Relaxed structures from a DFT study of Te on As's site at the As core of the 30° Shockley partial in GaAs (F-43m)

They can include metastable forms and reference structures, such as a clean host or a free molecule. Learned potentials proposed many of the starting structures, and made any amorphous part.

The defect in the dipole's cell (As287Ga288Te, net moment 1 μB), relaxed in r2SCAN:
576
Lattice="21.4436 -19.6645 0.9696 20.3312 19.6645 -0.8532 0 0 16.0337" pbc="T T T"
As 12.498 9.411 -0.36
Ga 28.726 10.232 -0.286
As 17.2 6.132 -0.184
As 24.154 6.123 -0.151
Ga 19.52 6.941 -0.151
Ga 26.46 6.938 -0.205
As 19.492 9.395 -0.163
As 26.43 9.389 -0.208
Ga 14.835 10.219 -0.232
Ga 21.809 10.206 -0.157
As 14.857 12.678 -0.204
As 21.916 2.852 -0.072
Ga 17.266 3.68 -0.121
Ga 24.22 3.671 -0.098
As 21.809 12.661 -0.121
Ga 17.189 13.488 -0.131
Ga 24.119 13.475 -0.15
As 24.145 15.929 -0.076
Ga 15.165 0.397 0.049
Ga 22.026 0.4 0.045
As 17.25 15.943 -0.044
Ga 19.581 16.775 -0.018
As 12.901 -0.434 0.101
Ga 26.859 -2.857 0.237
Ga 12.955 -2.894 0.273
As 29.294 -6.934 0.402
As 31.642 -3.584 0.395
Ga 10.729 -6.268 0.465
Ga 31.623 -6.064 0.495
As 10.724 -3.862 0.464
As 8.396 -7 0.598
Ga 6.115 -2.913 0.714
Ga 33.998 -2.806 0.862
As 6.183 -0.444 0.854
Ga 3.934 0.406 0.958
As 41.216 -0.425 1.102
Ga 6.469 3.732 1.096
Ga 38.928 0.411 1.162
As 4.171 2.868 1.194
As 34.159 -0.365 1.28
As 6.631 6.162 1.362
Ga 34.487 3.747 1.506
As 34.526 6.188 1.535
Ga 8.993 6.93 1.542
Ga 11.332 10.258 1.616
As 11.451 2.794 1.674
As 32.189 2.994 1.675
As 13.697 6.129 1.722
Ga 29.909 6.997 1.672
As 29.893 9.436 1.693
Ga 13.766 3.669 1.79
As 27.624 6.134 1.791
Ga 16.026 6.947 1.805
As 16.005 9.404 1.786
As 22.964 9.388 1.844
Ga 18.331 10.214 1.839
Ga 25.273 10.2 1.805
As 25.264 12.651 1.838
As 9.533 -0.637 1.866
As 18.437 2.856 1.908
As 25.384 2.855 1.91
Ga 20.748 3.67 1.919
Ga 27.68 3.679 1.85
As 20.683 6.123 1.862
Ga 22.995 6.935 1.853
As 18.342 12.67 1.876
Ga 20.662 13.486 1.894
As 23.22 -0.419 2.046
As 30.041 -0.409 1.954
Ga 25.52 0.403 2.008
As 20.71 15.943 1.978
Ga 23.029 16.769 1.958
As 16.27 -0.415 2.1
Ga 11.707 0.36 2.088
Ga 18.568 0.406 2.061
As 18.726 -16.789 2.211
Ga 21.035 -15.956 2.178
As 21.042 -3.684 2.187
Ga 16.397 -2.868 2.21
Ga 23.353 -2.869 2.19
As 21.102 -13.502 2.252
Ga 16.496 -12.668 2.312
Ga 23.417 -12.678 2.257
As 16.501 -10.218 2.332
As 23.447 -10.224 2.289
Ga 18.808 -9.403 2.289
Ga 25.77 -9.409 2.333
As 18.788 -6.952 2.27
As 25.766 -6.954 2.306
Ga 14.15 -6.149 2.344
Ga 21.098 -6.136 2.256
As 14.103 -3.695 2.288
As 28.051 -3.678 2.284
Ga 30.372 -2.82 2.321
Ga 28.092 -6.133 2.378
Ga 9.556 -2.983 2.443
Ga 32.167 0.655 2.377
As 30.45 -10.258 2.485
Ga 11.876 -9.436 2.461
As 11.859 -6.995 2.485
As 32.793 -6.932 2.536
Ga 7.236 -6.199 2.619
As 7.251 -3.758 2.681
Ga 35.137 -6.148 2.758
As 35.189 -3.691 2.844
Ga 37.545 -2.89 2.938
Ga 7.498 0.167 2.857
As 2.833 -0.425 2.972
Ga 0.547 0.417 3.032
As 37.786 -0.437 3.148
Ga 35.503 0.365 3.245
Te 7.806 2.836 3.293
As 35.614 2.854 3.46
As 10.186 6.12 3.604
Ga 33.379 6.99 3.558
Ga 10.408 3.671 3.663
Ga 31.083 3.847 3.69
As 31.051 6.261 3.679
Ga 12.525 6.959 3.703
As 12.505 9.425 3.652
Ga 28.739 10.221 3.719
As 14.938 2.85 3.846
As 28.842 2.861 3.841
As 17.196 6.126 3.827
Ga 26.467 6.946 3.8
As 19.492 9.393 3.845
As 26.434 9.397 3.798
Ga 14.839 10.231 3.778
As 14.851 12.69 3.807
As 21.92 2.853 3.933
Ga 17.262 3.671 3.894
Ga 24.222 3.67 3.908
As 24.162 6.123 3.855
Ga 19.517 6.939 3.859
Ga 21.81 10.207 3.852
As 21.814 12.663 3.887
Ga 17.184 13.492 3.883
Ga 24.127 13.477 3.859
As 24.165 15.935 3.938
Ga 22.06 0.402 4.039
Ga 28.913 0.38 3.979
As 17.234 15.947 3.976
Ga 19.562 16.776 3.996
As 19.765 -0.417 4.056
As 26.628 -0.422 4.055
Ga 15.071 0.401 4.087
As 22.178 -16.784 4.177
Ga 17.574 -15.963 4.232
Ga 24.5 -15.94 4.191
As 17.575 -3.69 4.209
As 24.531 -3.691 4.218
Ga 19.875 -2.868 4.18
As 12.755 -0.441 4.184
As 17.638 -13.505 4.298
As 24.573 -13.49 4.27
Ga 19.945 -12.681 4.265
Ga 26.899 -12.68 4.331
As 19.964 -10.226 4.29
Ga 15.347 -9.409 4.347
Ga 22.278 -9.408 4.289
As 15.326 -6.962 4.331
As 22.265 -6.955 4.269
Ga 17.629 -6.141 4.275
Ga 24.584 -6.142 4.294
Ga 12.939 -2.893 4.295
Ga 26.848 -2.865 4.252
As 13.049 -10.24 4.433
As 26.949 -10.22 4.352
As 29.298 -6.932 4.409
As 31.658 -3.583 4.4
Ga 29.285 -9.404 4.461
Ga 10.683 -6.159 4.492
Ga 31.629 -6.064 4.501
As 10.645 -3.694 4.506
As 8.389 -6.998 4.605
Ga 6.151 -2.932 4.738
Ga 34.038 -2.845 4.855
As 6.323 -0.46 4.906
Ga 32.253 0.65 4.86
Ga 4.031 0.408 4.97
As 41.151 -0.423 5.13
Ga 38.862 0.414 5.203
As 4.206 2.876 5.226
As 34.375 -0.432 5.275
As 6.638 6.196 5.39
Ga 6.495 3.766 5.452
Ga 34.509 3.751 5.483
As 34.535 6.19 5.541
As 32.226 2.974 5.638
Ga 9 6.946 5.581
Ga 11.333 10.264 5.629
As 13.691 6.122 5.739
Ga 29.904 7.003 5.71
As 29.892 9.438 5.714
As 11.437 2.786 5.766
Ga 13.77 3.659 5.831
Ga 27.671 3.682 5.828
As 27.619 6.137 5.799
Ga 16.023 6.942 5.816
As 16.003 9.4 5.793
Ga 18.331 10.21 5.847
Ga 25.273 10.195 5.815
As 30.241 -0.351 5.948
As 18.446 2.857 5.916
As 25.377 2.855 5.919
Ga 20.756 3.671 5.927
As 20.686 6.123 5.869
Ga 22.998 6.934 5.858
As 22.963 9.386 5.852
As 25.26 12.644 5.851
As 18.343 12.665 5.881
Ga 20.663 13.484 5.9
Ga 18.605 0.407 6.04
Ga 25.484 0.402 6.045
As 20.709 15.941 5.98
Ga 23.023 16.774 5.96
As 16.318 -0.424 6.057
As 23.196 -0.423 6.07
As 18.71 -16.787 6.223
Ga 21.024 -15.953 6.192
As 21.041 -3.687 6.199
Ga 16.416 -2.877 6.206
Ga 23.35 -2.872 6.202
Ga 11.634 0.354 6.246
As 21.096 -13.498 6.263
Ga 16.502 -12.666 6.317
Ga 23.413 -12.671 6.279
As 16.504 -10.218 6.343
As 23.447 -10.217 6.299
Ga 18.81 -9.404 6.3
Ga 25.772 -9.402 6.345
As 18.788 -6.953 6.282
As 25.774 -6.945 6.314
Ga 14.165 -6.166 6.342
Ga 21.098 -6.138 6.266
As 14.126 -3.715 6.277
As 28.074 -3.658 6.288
Ga 30.4 -2.783 6.319
Ga 11.881 -9.455 6.443
As 11.874 -7.018 6.439
Ga 28.103 -6.118 6.385
As 30.452 -10.247 6.495
As 32.79 -6.927 6.548
Ga 7.234 -6.223 6.636
Ga 9.529 -3.019 6.614
As 7.229 -3.783 6.724
Ga 35.132 -6.144 6.779
As 35.173 -3.686 6.88
As 2.834 -0.42 6.943
Ga 37.524 -2.877 6.959
Ga 0.554 0.421 7.008
Ga 7.343 0.419 6.98
As 9.518 -0.621 7.246
As 37.7 -0.417 7.202
Ga 35.406 0.444 7.334
As 7.763 2.843 7.336
As 35.596 2.901 7.481
As 10.162 6.094 7.619
Ga 33.374 6.985 7.566
Ga 10.161 3.621 7.654
Ga 31.084 3.726 7.675
As 31.071 6.177 7.677
Ga 12.502 6.942 7.714
As 12.498 9.413 7.66
Ga 28.728 10.22 7.731
As 28.813 2.883 7.84
As 17.204 6.135 7.836
Ga 26.461 6.935 7.812
As 26.43 9.386 7.809
Ga 14.835 10.219 7.786
As 14.855 12.678 7.813
Ga 28.998 0.44 7.913
As 14.97 2.851 7.864
As 21.919 2.852 7.944
Ga 17.279 3.683 7.903
Ga 24.222 3.67 7.919
As 24.155 6.122 7.865
Ga 19.524 6.943 7.867
As 19.493 9.396 7.855
Ga 21.81 10.207 7.861
As 21.807 12.661 7.897
Ga 17.187 13.488 7.887
Ga 24.118 13.475 7.869
As 24.137 15.93 7.945
As 26.699 -0.41 8.033
As 17.245 15.943 7.973
Ga 19.573 16.775 8.002
As 12.977 -0.463 8.137
As 19.74 -0.417 8.075
Ga 15.224 0.407 8.061
Ga 22.036 0.4 8.059
As 22.171 -16.782 8.184
Ga 17.573 -15.957 8.248
Ga 24.491 -15.946 8.209
As 17.569 -3.689 8.222
As 24.54 -3.683 8.224
Ga 19.871 -2.868 8.191
As 17.635 -13.5 8.31
As 24.579 -13.491 8.278
Ga 19.944 -12.679 8.277
As 19.966 -10.224 8.301
Ga 22.28 -9.404 8.301
As 15.32 -6.966 8.345
As 22.27 -6.951 8.278
Ga 17.623 -6.142 8.286
Ga 24.589 -6.136 8.302
Ga 12.993 -2.927 8.295
Ga 26.859 -2.857 8.253
Ga 26.906 -12.664 8.364
As 13.035 -10.235 8.443
As 26.946 -10.208 8.368
Ga 15.34 -9.416 8.357
As 29.294 -6.929 8.42
As 31.642 -3.582 8.412
Ga 29.283 -9.399 8.473
Ga 10.736 -6.311 8.482
Ga 31.623 -6.062 8.514
As 10.76 -3.901 8.485
As 8.397 -7.013 8.615
Ga 6.102 -2.909 8.743
Ga 33.998 -2.805 8.879
As 6.135 -0.432 8.904
Ga 3.896 0.441 8.995
As 41.198 -0.425 9.125
Ga 38.916 0.413 9.182
As 4.214 2.886 9.231
As 34.159 -0.364 9.297
Ga 6.576 3.688 9.322
As 6.635 6.148 9.396
Ga 34.486 3.746 9.524
As 34.526 6.186 9.554
Ga 8.98 6.942 9.583
Ga 11.33 10.26 9.637
As 11.434 2.81 9.707
As 32.187 2.994 9.692
As 13.696 6.133 9.742
Ga 29.91 6.993 9.689
As 29.895 9.43 9.711
As 9.588 -0.628 9.79
Ga 13.754 3.676 9.818
As 27.624 6.132 9.808
Ga 16.026 6.949 9.824
As 16.004 9.404 9.803
Ga 25.276 10.201 9.822
As 18.446 2.857 9.929
As 25.384 2.855 9.927
Ga 20.755 3.673 9.938
Ga 27.681 3.677 9.867
As 20.687 6.125 9.879
Ga 22.998 6.937 9.87
As 22.966 9.389 9.861
Ga 18.33 10.214 9.857
As 18.34 12.67 9.893
As 25.268 12.652 9.854
Ga 20.66 13.486 9.912
As 30.04 -0.408 9.972
Ga 25.521 0.403 10.026
As 20.705 15.941 9.995
Ga 23.02 16.771 9.977
As 16.305 -0.419 10.111
As 23.221 -0.419 10.065
Ga 11.777 0.388 10.067
Ga 18.595 0.408 10.076
As 18.718 -16.788 10.23
Ga 21.026 -15.953 10.202
As 21.044 -3.684 10.206
Ga 16.418 -2.873 10.225
Ga 23.355 -2.869 10.208
As 21.099 -13.498 10.272
Ga 16.495 -12.668 10.33
Ga 23.416 -12.676 10.287
As 23.445 -10.221 10.31
Ga 18.808 -9.404 10.308
As 18.79 -6.952 10.29
As 25.764 -6.948 10.327
Ga 21.1 -6.136 10.274
As 14.129 -3.713 10.309
As 28.051 -3.676 10.302
Ga 30.371 -2.819 10.338
As 16.502 -10.22 10.352
Ga 25.766 -9.401 10.359
Ga 14.164 -6.166 10.36
Ga 28.091 -6.13 10.397
Ga 9.566 -3.021 10.42
Ga 32.167 0.655 10.395
As 30.449 -10.25 10.504
Ga 11.883 -9.454 10.476
As 11.874 -7.018 10.497
As 32.793 -6.93 10.553
Ga 7.241 -6.203 10.635
As 7.255 -3.759 10.691
Ga 35.135 -6.147 10.776
Ga 7.498 0.398 10.79
As 35.187 -3.691 10.862
Ga 37.542 -2.89 10.957
As 2.808 -0.426 10.991
Ga 0.53 0.421 11.053
As 37.781 -0.437 11.169
Ga 35.5 0.366 11.265
As 7.806 2.819 11.29
As 35.61 2.854 11.479
Ga 10.181 3.597 11.635
As 10.167 6.08 11.61
Ga 33.379 6.989 11.579
Ga 31.083 3.848 11.708
As 31.051 6.261 11.698
Ga 12.498 6.938 11.718
As 12.497 9.411 11.667
Ga 28.74 10.222 11.735
As 17.198 6.129 11.843
Ga 26.468 6.947 11.817
As 26.435 9.397 11.815
Ga 14.831 10.224 11.795
As 14.848 12.685 11.824
As 14.939 2.855 11.861
As 28.842 2.861 11.86
Ga 17.261 3.675 11.91
Ga 24.224 3.671 11.926
As 24.163 6.124 11.872
Ga 19.519 6.941 11.876
As 19.494 9.395 11.862
Ga 21.812 10.21 11.869
As 21.818 12.666 11.903
Ga 17.18 13.489 11.9
Ga 24.133 13.484 11.875
As 24.178 15.942 11.945
Ga 28.912 0.381 11.997
As 21.923 2.853 11.951
As 17.232 15.944 11.993
Ga 19.56 16.774 12.014
As 12.797 -0.441 12.149
As 19.767 -0.416 12.081
As 26.628 -0.421 12.075
Ga 15.096 0.406 12.079
Ga 22.061 0.403 12.06
As 22.174 -16.782 12.193
Ga 24.503 -15.95 12.208
As 17.578 -3.689 12.232
As 24.529 -3.687 12.238
Ga 19.878 -2.868 12.2
Ga 17.567 -15.962 12.25
As 17.635 -13.504 12.317
As 24.579 -13.495 12.289
Ga 19.942 -12.679 12.284
As 19.962 -10.224 12.31
Ga 22.276 -9.405 12.309
As 22.264 -6.952 12.288
Ga 17.63 -6.14 12.294
Ga 24.582 -6.137 12.314
Ga 12.95 -2.894 12.297
Ga 26.848 -2.864 12.271
Ga 26.911 -12.68 12.357
As 26.948 -10.219 12.371
Ga 15.348 -9.41 12.367
As 15.328 -6.963 12.356
As 29.297 -6.929 12.427
As 31.658 -3.582 12.417
As 13.05 -10.241 12.456
Ga 29.282 -9.401 12.48
Ga 10.69 -6.167 12.486
Ga 31.629 -6.063 12.519
As 10.659 -3.705 12.485
As 8.393 -6.998 12.62
Ga 6.165 -2.904 12.741
As 6.372 -0.438 12.835
Ga 34.038 -2.844 12.873
Ga 4.064 0.411 12.949
Ga 32.252 0.65 12.879
As 41.146 -0.426 13.151
Ga 38.859 0.414 13.223
As 4.24 2.87 13.22
As 34.374 -0.432 13.295
Ga 6.593 3.67 13.271
As 6.646 6.135 13.385
Ga 34.507 3.752 13.504
As 34.534 6.192 13.562
Ga 8.986 6.934 13.573
Ga 11.33 10.259 13.643
As 11.404 2.802 13.719
As 32.226 2.974 13.657
As 13.689 6.123 13.749
Ga 29.904 7.007 13.728
As 29.891 9.443 13.733
Ga 13.735 3.662 13.83
Ga 27.672 3.684 13.846
As 27.619 6.139 13.816
Ga 16.019 6.943 13.831
As 16.003 9.4 13.808
Ga 25.273 10.198 13.831
As 18.444 2.857 13.931
As 25.377 2.856 13.937
Ga 20.754 3.671 13.943
As 20.686 6.123 13.886
Ga 22.998 6.935 13.875
As 22.964 9.387 13.868
Ga 18.33 10.211 13.863
As 25.263 12.647 13.866
As 18.345 12.666 13.897
Ga 20.665 13.485 13.915
As 30.241 -0.351 13.966
As 20.717 15.941 13.993
Ga 23.034 16.774 13.969
As 16.297 -0.418 14.08
As 23.193 -0.421 14.092
Ga 11.614 0.376 14.143
Ga 18.589 0.407 14.06
Ga 25.483 0.403 14.065
As 18.706 -16.787 14.238
Ga 21.018 -15.954 14.203
As 21.038 -3.685 14.221
Ga 16.404 -2.87 14.222
Ga 23.349 -2.87 14.222
As 21.096 -13.498 14.279
Ga 16.5 -12.664 14.336
Ga 23.414 -12.672 14.288
As 23.447 -10.217 14.315
Ga 18.808 -9.401 14.319
As 18.786 -6.95 14.304
As 25.773 -6.942 14.331
Ga 21.096 -6.136 14.286
As 14.113 -3.702 14.299
As 28.074 -3.658 14.307
Ga 30.4 -2.783 14.337
As 16.502 -10.216 14.364
Ga 25.771 -9.399 14.359
Ga 14.157 -6.154 14.359
Ga 28.103 -6.118 14.403
As 30.451 -10.256 14.508
Ga 11.878 -9.44 14.46
As 11.865 -7.002 14.456
As 32.79 -6.931 14.564
Ga 7.236 -6.21 14.648
Ga 9.537 -2.987 14.57
As 7.241 -3.774 14.721
Ga 35.131 -6.146 14.795
As 35.174 -3.688 14.897
As 2.864 -0.422 14.933
Ga 7.41 0.391 14.929
Ga 37.525 -2.878 14.977
As 9.581 -0.613 15.007
Ga 0.576 0.416 15.014
As 37.701 -0.419 15.222
As 7.777 2.829 15.279
Ga 35.407 0.444 15.353
As 35.597 2.901 15.499
Ga 10.163 3.605 15.644
As 10.165 6.082 15.615
Ga 33.372 6.994 15.584
Ga 31.084 3.729 15.693
As 31.07 6.181 15.695
Ga 12.501 6.938 15.725
Ga 28.999 0.441 15.93
As 14.957 2.847 15.86
As 28.813 2.885 15.857
As 19.726 -0.415 16.096
As 26.699 -0.41 16.05
As 22.174 -16.786 16.186
Ga 24.493 -15.953 16.183
As 17.557 -3.683 16.241
As 24.54 -3.683 16.243
Ga 19.861 -2.866 16.21
Ga 17.574 -15.958 16.266
As 17.636 -13.501 16.327
As 24.581 -13.498 16.285
Ga 19.944 -12.679 16.292
Ga 26.911 -12.678 16.339
As 19.966 -10.224 16.318
Ga 22.28 -9.404 16.316
As 22.27 -6.951 16.295
Ga 17.615 -6.136 16.304
Ga 24.589 -6.136 16.319
As 26.948 -10.219 16.373
Ga 15.335 -9.407 16.376
As 15.31 -6.956 16.364
As 13.03 -10.223 16.463
Ga 29.284 -9.407 16.483
